Relaxed structures: I4/m XeIF7(001) on Pbca HfO2(010)

1 cell of XeIF7(001) on 2 of HfO2(010), with [010] along [10-1]; the film is strained by −0.6% and −3.9% in the plane and +1.0% along its normal. The learned potential PET-MAD placed the film on the substrate, for up to three pairs of terminations. DFT then relaxed up to 6 Å on each side of the interface, with the rest of the substrate held and the rest of the film rigid, and the same atoms of each slab alone.

The interface (56 F, 32 Hf, 8 I, 64 O and 8 Xe atoms), relaxed in r2SCAN+rVV10:
168
Lattice="5.037 5.2138 0 -5.037 5.2138 0 0 0 57.6" pbc="T T F"
O -2.98 3.417 6.605
O 2.057 3.417 6.605
O -0.464 4.408 6.607
O -0.464 9.621 6.607
Hf -1.346 2.945 7.613
Hf -3.865 4.876 7.612
Hf 1.172 4.876 7.612
Hf -1.346 8.159 7.613
O -0.033 1.41 8.421
O -2.551 6.411 8.42
O 2.486 6.411 8.42
O -0.033 6.624 8.421
O -2.48 3.921 9.033
O 0.038 3.901 9.034
O 2.557 3.921 9.033
O 0.038 9.114 9.034
Hf 1.271 2.375 9.869
Hf -1.247 5.445 9.868
Hf 3.79 5.445 9.868
Hf 1.271 7.589 9.869
O 0.634 0.657 10.811
O -1.885 1.951 10.813
O 0.634 5.871 10.811
O -1.885 7.165 10.813
O 0.655 3.249 11.627
O -1.864 4.573 11.627
O 3.173 4.573 11.627
O 0.655 8.463 11.627
Hf -1.23 2.79 12.568
Hf -3.749 5.031 12.568
Hf 1.288 5.031 12.568
Hf -1.23 8.004 12.568
O -0.012 1.242 13.482
O -0.012 6.456 13.482
O -2.531 6.579 13.482
O 2.506 6.579 13.482
O -2.506 3.849 13.951
O 2.531 3.849 13.951
O 0.012 3.972 13.951
O 0.012 9.185 13.951
Hf 1.23 2.424 14.865
Hf -1.288 5.397 14.865
Hf 3.749 5.397 14.865
Hf 1.23 7.638 14.865
O -0.662 1.962 15.799
O -3.181 5.859 15.799
O 1.856 5.859 15.799
O -0.662 7.176 15.799
O 1.856 3.252 16.618
O -0.662 4.569 16.618
O 4.375 4.569 16.618
O 1.856 8.466 16.618
Hf -1.288 2.79 17.552
Hf -3.807 5.031 17.552
Hf 1.23 5.031 17.552
Hf -1.288 8.004 17.552
O 0.012 1.365 18.466
O -2.506 6.456 18.466
O 2.531 6.456 18.466
O 0.012 6.579 18.466
O -0.012 3.849 18.934
O -2.531 3.972 18.934
O 2.506 3.972 18.934
O -0.012 9.063 18.934
Hf 1.288 2.424 19.848
Hf -1.23 5.397 19.848
Hf 3.807 5.397 19.848
Hf 1.288 7.638 19.848
O -1.85 1.972 20.776
O -4.374 5.854 20.783
O 0.667 5.852 20.778
O -1.857 7.183 20.782
O 0.642 3.257 21.6
O -1.872 4.566 21.604
O 3.157 4.561 21.598
O 0.64 8.477 21.602
Hf -1.241 2.829 22.54
Hf -3.766 4.996 22.544
Hf 1.269 4.979 22.544
Hf -1.254 8.051 22.541
O 0.034 1.299 23.387
O -2.484 6.535 23.385
O 0.03 6.499 23.36
O 2.547 6.53 23.36
O -2.544 3.799 23.964
O 2.489 3.81 23.977
O -0.026 4.007 23.994
O -0.032 9.236 23.974
Hf -1.326 5.536 24.785
Hf 3.694 5.558 24.787
Hf 1.169 7.504 24.77
Hf 1.204 2.25 24.854
O -0.44 1.75 25.82
O -2.989 5.926 25.777
O 2.074 6.107 25.796
O -0.488 7.031 25.775
F 1.596 3.59 26.734
F 3.352 4.49 28.165
F 0.811 5.322 28.242
F -0.012 2.893 28.413
F -2.554 7.211 28.363
I 1.686 3.693 28.625
Xe -0.824 1.107 30.802
F 1.035 1.906 30.841
F -0.13 4.436 30.848
F 2.349 5.528 30.787
Xe -0.813 6.348 30.822
F -1.495 8.255 30.821
F -3.364 3.766 32.074
I 1.665 3.753 33.034
F 0.053 2.801 33.339
F 3.268 4.71 33.387
F 0.742 5.386 33.353
F -2.436 7.348 33.371
F -1.754 4.721 33.619
F -4.293 5.384 33.616
F 2.592 7.345 33.581
F 0.072 8.016 33.592
I -3.36 3.759 33.934
F 1.624 3.732 34.888
Xe -0.891 1.136 36.161
F -1.623 3.029 36.153
F -2.718 5.527 36.162
Xe -0.89 6.388 36.154
F 0.975 7.172 36.165
F -0.156 9.676 36.156
F 1.674 3.755 37.413
I -3.36 3.766 38.364
F -1.701 4.651 38.643
F -4.212 5.433 38.683
F 2.512 7.301 38.68
F 0.027 8.107 38.695
F 0.027 2.887 38.919
F 3.327 4.644 38.947
F 0.847 5.434 38.905
F -2.535 7.295 38.916
I 1.677 3.759 39.254
F -3.413 3.732 40.208
Xe -0.89 1.174 41.473
F 0.975 1.958 41.485
F -0.156 4.463 41.476
F 2.319 5.527 41.482
Xe -0.891 6.35 41.481
F -1.623 8.243 41.472
F -3.363 3.755 42.732
I 1.677 3.766 43.684
F 0.066 2.803 44.027
F 3.293 4.723 43.999
F 0.747 5.399 44.015
F -2.432 7.344 44.032
F -1.753 4.738 44.288
F -4.303 5.397 44.26
F 2.603 7.338 44.288
F 0.061 8.007 44.293
I -3.366 3.765 44.601
F 1.686 3.781 45.565
Xe -0.839 1.15 46.822
F -1.508 3.067 46.825
F -2.706 5.585 46.826
Xe -0.84 6.366 46.831
F 1.032 7.137 46.828
F -0.167 9.666 46.83
I -3.356 3.747 49.153
F -1.675 4.63 49.436
F -4.21 5.433 49.447
F 2.556 7.278 49.436
F -0.005 8.09 49.436
F -3.358 3.741 51.007

The strained slab of I4/m XeIF7(001) alone (56 F, 8 I and 8 Xe atoms), relaxed in r2SCAN+rVV10:
72
Lattice="5.037 5.2138 0 -5.037 5.2138 0 0 0 38.4" pbc="T T F"
F 1.636 3.754 7.062
F -0.04 2.892 8.614
F 3.319 4.613 8.612
F 0.774 5.432 8.611
F -2.541 7.29 8.614
I 1.636 3.755 8.89
Xe -0.867 1.153 11.191
F 0.998 1.938 11.192
F -0.186 4.47 11.209
F 2.303 5.591 11.202
Xe -0.87 6.375 11.205
F -1.56 8.282 11.215
F -3.379 3.792 12.463
I 1.634 3.764 13.423
F 0.029 2.793 13.721
F 3.239 4.711 13.78
F 0.71 5.389 13.761
F -2.472 7.355 13.758
F -1.775 4.723 14.001
F -4.326 5.392 13.994
F 2.568 7.357 13.981
F 0.051 8.024 13.979
I -3.384 3.772 14.324
F 1.599 3.745 15.278
F -1.648 3.042 16.542
Xe -0.914 6.401 16.543
F -0.18 9.689 16.546
Xe -0.915 1.149 16.551
F -2.742 5.541 16.551
F 0.951 7.185 16.555
F 1.65 3.768 17.802
I -3.384 3.779 18.754
F -1.726 4.664 19.032
F -4.236 5.446 19.073
F 2.488 7.314 19.07
F 0.003 8.12 19.084
F 0.003 2.9 19.308
F 3.303 4.657 19.336
F 0.823 5.447 19.294
F -2.559 7.308 19.306
I 1.653 3.772 19.643
F -3.438 3.745 20.597
Xe -0.914 1.188 21.863
F 0.95 1.972 21.874
F -0.18 4.476 21.865
F 2.295 5.541 21.871
Xe -0.915 6.363 21.87
F -1.648 8.256 21.862
F -3.387 3.768 23.122
I 1.653 3.779 24.073
F 0.042 2.816 24.416
F 3.269 4.736 24.389
F 0.722 5.412 24.404
F -2.456 7.357 24.421
F -4.327 5.41 24.649
F -1.777 4.752 24.678
F 2.579 7.351 24.677
F 0.037 8.02 24.682
I -3.39 3.779 24.99
F 1.662 3.794 25.954
Xe -0.863 1.163 27.212
F -1.532 3.08 27.214
F -2.73 5.598 27.216
Xe -0.864 6.379 27.22
F 1.008 7.15 27.218
F -0.191 9.679 27.22
I -3.38 3.76 29.543
F -1.7 4.643 29.825
F -4.234 5.446 29.836
F 2.531 7.291 29.825
F -0.029 8.103 29.825
F -3.382 3.754 31.396
